Relaxed structures from a DFT study of CH3OH adsorbed on Al-terminated Al3Ta(110)

They can include metastable forms and reference structures, such as a clean host or a free molecule. Learned potentials proposed many of the starting structures, and made any amorphous part.

A slab (Al66CH4OTa18), relaxed in rev-vdW-DF2 with the first 48 atoms held:
90
Lattice="10.8783 0 0 -2.7196 12.8247 0 0 0 25" pbc="T T F"
Al 1.36 2.138 6
Al 4.079 2.138 6
Al 6.799 2.138 6
Al 9.518 2.138 6
Al -1.36 6.412 6
Al 1.36 6.412 6
Al 4.079 6.412 6
Al 6.799 6.412 6
Al -1.36 10.687 6
Al 1.36 10.687 6
Al 4.079 10.687 6
Al 6.799 10.687 6
Al 0 0 7.36
Ta 2.72 0 7.36
Al 5.439 0 7.36
Ta 8.159 0 7.36
Ta 0 4.275 7.36
Al 2.72 4.275 7.36
Ta 5.439 4.275 7.36
Al 8.159 4.275 7.36
Al 0 8.55 7.36
Ta 2.72 8.55 7.36
Al 5.439 8.55 7.36
Ta 8.159 8.55 7.36
Al 1.36 2.138 8.72
Al 4.079 2.138 8.72
Al 6.799 2.138 8.72
Al 9.518 2.138 8.72
Al -1.36 6.412 8.72
Al 1.36 6.412 8.72
Al 4.079 6.412 8.72
Al 6.799 6.412 8.72
Al -1.36 10.687 8.72
Al 1.36 10.687 8.72
Al 4.079 10.687 8.72
Al 6.799 10.687 8.72
Ta 0 0 10.079
Al 2.72 0 10.079
Ta 5.439 0 10.079
Al 8.159 0 10.079
Al 0 4.275 10.079
Ta 2.72 4.275 10.079
Al 5.439 4.275 10.079
Ta 8.159 4.275 10.079
Ta 0 8.55 10.079
Al 2.72 8.55 10.079
Ta 5.439 8.55 10.079
Al 8.159 8.55 10.079
Al 1.36 2.136 11.413
Al 4.08 2.135 11.412
Al 6.801 2.137 11.413
Al 9.518 2.141 11.415
Al -1.36 6.412 11.427
Al 1.358 6.41 11.396
Al 4.079 6.412 11.408
Al 6.8 6.415 11.399
Al -1.359 10.684 11.415
Al 1.359 10.688 11.414
Al 4.079 10.69 11.412
Al 6.798 10.688 11.411
Ta 2.719 -0.001 12.79
Ta 8.158 0.003 12.79
Ta 0.003 4.286 12.798
Ta 5.441 4.274 12.786
Ta 8.151 8.54 12.79
Ta 2.719 8.551 12.786
Al 0 0 13.01
Al 5.438 0 13.004
Al 2.726 4.264 12.992
Al 8.164 4.292 13.024
Al -0.005 8.533 12.996
Al 5.431 8.558 12.991
Al 4.078 2.136 14.05
Al 6.801 2.139 14.05
Al 1.386 6.397 14.006
Al 4.08 6.411 14.045
Al 6.777 6.422 14.014
Al 6.798 10.683 14.047
Al 1.357 2.142 14.051
Al 9.52 2.142 14.054
Al -1.343 6.415 14.138
Al -1.36 10.681 14.053
Al 1.356 10.686 14.052
Al 4.078 10.69 14.05
H 8.829 7.801 15.962
O 9.355 6.975 16.095
H 0.245 8.007 16.605
C -0.412 7.22 17.005
H 0.137 6.275 17.08
H -0.811 7.503 17.987

A slab (Al66CH4OTa18), relaxed in rev-vdW-DF2 with the first 48 atoms held:
90
Lattice="10.8783 0 0 -2.7196 12.8247 0 0 0 25" pbc="T T F"
Al 1.36 2.138 6
Al 4.079 2.138 6
Al 6.799 2.138 6
Al 9.518 2.138 6
Al -1.36 6.412 6
Al 1.36 6.412 6
Al 4.079 6.412 6
Al 6.799 6.412 6
Al -1.36 10.687 6
Al 1.36 10.687 6
Al 4.079 10.687 6
Al 6.799 10.687 6
Al 0 0 7.36
Ta 2.72 0 7.36
Al 5.439 0 7.36
Ta 8.159 0 7.36
Ta 0 4.275 7.36
Al 2.72 4.275 7.36
Ta 5.439 4.275 7.36
Al 8.159 4.275 7.36
Al 0 8.55 7.36
Ta 2.72 8.55 7.36
Al 5.439 8.55 7.36
Ta 8.159 8.55 7.36
Al 1.36 2.138 8.72
Al 4.079 2.138 8.72
Al 6.799 2.138 8.72
Al 9.518 2.138 8.72
Al -1.36 6.412 8.72
Al 1.36 6.412 8.72
Al 4.079 6.412 8.72
Al 6.799 6.412 8.72
Al -1.36 10.687 8.72
Al 1.36 10.687 8.72
Al 4.079 10.687 8.72
Al 6.799 10.687 8.72
Ta 0 0 10.079
Al 2.72 0 10.079
Ta 5.439 0 10.079
Al 8.159 0 10.079
Al 0 4.275 10.079
Ta 2.72 4.275 10.079
Al 5.439 4.275 10.079
Ta 8.159 4.275 10.079
Ta 0 8.55 10.079
Al 2.72 8.55 10.079
Ta 5.439 8.55 10.079
Al 8.159 8.55 10.079
Al 1.361 2.136 11.4
Al 4.079 2.137 11.422
Al 6.799 2.14 11.397
Al 9.519 2.138 11.409
Al -1.359 6.415 11.41
Al 1.361 6.413 11.414
Al 4.078 6.409 11.414
Al 6.8 6.413 11.413
Al -1.361 10.687 11.414
Al 1.36 10.691 11.413
Al 4.078 10.687 11.415
Al 6.799 10.685 11.41
Ta 2.716 0.012 12.793
Ta 0.001 4.277 12.786
Ta 5.443 4.264 12.795
Ta 2.72 8.549 12.791
Ta 8.159 8.55 12.787
Ta 5.438 12.823 12.788
Al 5.435 0.019 13.017
Al 2.722 4.26 13.012
Al 8.166 4.285 12.989
Al 5.439 8.548 13.006
Al 0 8.552 13.005
Al 8.153 12.817 12.994
Al 1.336 2.125 14.021
Al 9.52 2.139 14.045
Al 6.826 2.152 14.01
Al -1.36 6.415 14.05
Al 1.361 6.411 14.05
Al 6.799 6.408 14.049
Al -1.357 10.693 14.05
Al 1.359 10.691 14.049
Al 6.8 10.685 14.05
Al 4.064 2.14 14.123
Al 4.081 6.407 14.052
Al 4.077 10.688 14.05
O 4.136 2.308 16.148
H 4.848 2.963 16.322
H 3.523 0.427 16.68
H 5.297 0.673 16.806
C 4.31 1.126 16.985
H 4.189 1.411 18.037

A slab (Al66CH4OTa18), relaxed in rev-vdW-DF2 with the first 48 atoms held:
90
Lattice="10.8783 0 0 -2.7196 12.8247 0 0 0 25" pbc="T T F"
Al 1.36 2.138 6
Al 4.079 2.138 6
Al 6.799 2.138 6
Al 9.518 2.138 6
Al -1.36 6.412 6
Al 1.36 6.412 6
Al 4.079 6.412 6
Al 6.799 6.412 6
Al -1.36 10.687 6
Al 1.36 10.687 6
Al 4.079 10.687 6
Al 6.799 10.687 6
Al 0 0 7.36
Ta 2.72 0 7.36
Al 5.439 0 7.36
Ta 8.159 0 7.36
Ta 0 4.275 7.36
Al 2.72 4.275 7.36
Ta 5.439 4.275 7.36
Al 8.159 4.275 7.36
Al 0 8.55 7.36
Ta 2.72 8.55 7.36
Al 5.439 8.55 7.36
Ta 8.159 8.55 7.36
Al 1.36 2.138 8.72
Al 4.079 2.138 8.72
Al 6.799 2.138 8.72
Al 9.518 2.138 8.72
Al -1.36 6.412 8.72
Al 1.36 6.412 8.72
Al 4.079 6.412 8.72
Al 6.799 6.412 8.72
Al -1.36 10.687 8.72
Al 1.36 10.687 8.72
Al 4.079 10.687 8.72
Al 6.799 10.687 8.72
Ta 0 0 10.079
Al 2.72 0 10.079
Ta 5.439 0 10.079
Al 8.159 0 10.079
Al 0 4.275 10.079
Ta 2.72 4.275 10.079
Al 5.439 4.275 10.079
Ta 8.159 4.275 10.079
Ta 0 8.55 10.079
Al 2.72 8.55 10.079
Ta 5.439 8.55 10.079
Al 8.159 8.55 10.079
Al 1.359 2.14 11.398
Al 4.079 2.138 11.41
Al 6.8 2.135 11.396
Al 9.519 2.138 11.428
Al 1.361 6.413 11.412
Al 4.08 6.415 11.411
Al 6.8 6.413 11.415
Al 9.518 6.409 11.414
Al -1.362 10.687 11.414
Al 1.359 10.684 11.411
Al 4.079 10.687 11.414
Al 6.8 10.691 11.414
Ta 8.156 0.011 12.798
Ta 0.007 4.265 12.79
Ta 5.44 4.276 12.786
Ta 2.721 8.551 12.788
Ta 8.159 8.55 12.791
Ta -0.002 12.823 12.786
Al -0.005 0.017 13.024
Al 2.727 4.283 12.992
Al 8.163 4.258 12.995
Al 0 8.547 13.008
Al 5.44 8.552 13.006
Al 2.713 12.814 12.993
Al 1.381 2.147 14.014
Al 4.078 2.136 14.045
Al 6.773 2.122 14.007
Al 1.362 6.408 14.048
Al -1.361 10.689 14.05
Al 1.36 10.686 14.05
Al 9.501 2.139 14.138
Al -1.359 6.406 14.053
Al 4.08 6.415 14.05
Al 6.801 6.411 14.051
Al 4.081 10.692 14.051
Al 6.798 10.691 14.053
H -0.672 3.53 15.96
O 9.682 2.702 16.095
H 7.912 3.732 16.604
C 8.57 2.947 17.005
H 8.023 2.001 17.081
H 8.969 3.233 17.986

A slab (Al66CH4OTa18), relaxed in rev-vdW-DF2 with the first 48 atoms held:
90
Lattice="10.8783 0 0 -2.7196 12.8247 0 0 0 25" pbc="T T F"
Al 1.36 2.138 6
Al 4.079 2.138 6
Al 6.799 2.138 6
Al 9.518 2.138 6
Al -1.36 6.412 6
Al 1.36 6.412 6
Al 4.079 6.412 6
Al 6.799 6.412 6
Al -1.36 10.687 6
Al 1.36 10.687 6
Al 4.079 10.687 6
Al 6.799 10.687 6
Al 0 0 7.36
Ta 2.72 0 7.36
Al 5.439 0 7.36
Ta 8.159 0 7.36
Ta 0 4.275 7.36
Al 2.72 4.275 7.36
Ta 5.439 4.275 7.36
Al 8.159 4.275 7.36
Al 0 8.55 7.36
Ta 2.72 8.55 7.36
Al 5.439 8.55 7.36
Ta 8.159 8.55 7.36
Al 1.36 2.138 8.72
Al 4.079 2.138 8.72
Al 6.799 2.138 8.72
Al 9.518 2.138 8.72
Al -1.36 6.412 8.72
Al 1.36 6.412 8.72
Al 4.079 6.412 8.72
Al 6.799 6.412 8.72
Al -1.36 10.687 8.72
Al 1.36 10.687 8.72
Al 4.079 10.687 8.72
Al 6.799 10.687 8.72
Ta 0 0 10.079
Al 2.72 0 10.079
Ta 5.439 0 10.079
Al 8.159 0 10.079
Al 0 4.275 10.079
Ta 2.72 4.275 10.079
Al 5.439 4.275 10.079
Ta 8.159 4.275 10.079
Ta 0 8.55 10.079
Al 2.72 8.55 10.079
Ta 5.439 8.55 10.079
Al 8.159 8.55 10.079
Al 1.36 2.14 11.411
Al 4.08 2.138 11.415
Al 6.798 2.134 11.414
Al 9.519 2.138 11.414
Al -1.36 6.41 11.41
Al 1.359 6.412 11.413
Al 4.08 6.416 11.414
Al 6.798 6.412 11.414
Al -1.361 10.687 11.409
Al 1.36 10.685 11.397
Al 4.079 10.688 11.422
Al 6.798 10.689 11.4
Ta 2.721 0.002 12.788
Ta 0 4.275 12.787
Ta 5.439 4.276 12.791
Ta 8.157 8.548 12.786
Ta 2.716 8.561 12.795
Ta 5.443 12.812 12.793
Al 0.006 0.008 12.994
Al 2.72 4.277 13.006
Al 8.159 4.273 13.005
Al -0.007 8.539 12.989
Al 5.436 8.565 13.012
Al 2.724 12.806 13.017
Al 1.358 2.14 14.05
Al 6.8 2.134 14.049
Al -1.36 6.41 14.05
Al 1.359 6.417 14.049
Al 6.798 6.414 14.05
Al -1.362 10.686 14.045
Al 1.333 10.673 14.01
Al 6.823 10.7 14.021
Al 4.082 2.137 14.05
Al 9.516 2.132 14.05
Al 4.078 6.417 14.052
Al 4.095 10.685 14.123
O 4.024 10.514 16.148
H 3.315 9.856 16.32
H 4.63 12.397 16.683
H 2.857 12.143 16.809
C 3.845 11.694 16.987
H 3.968 11.408 18.038
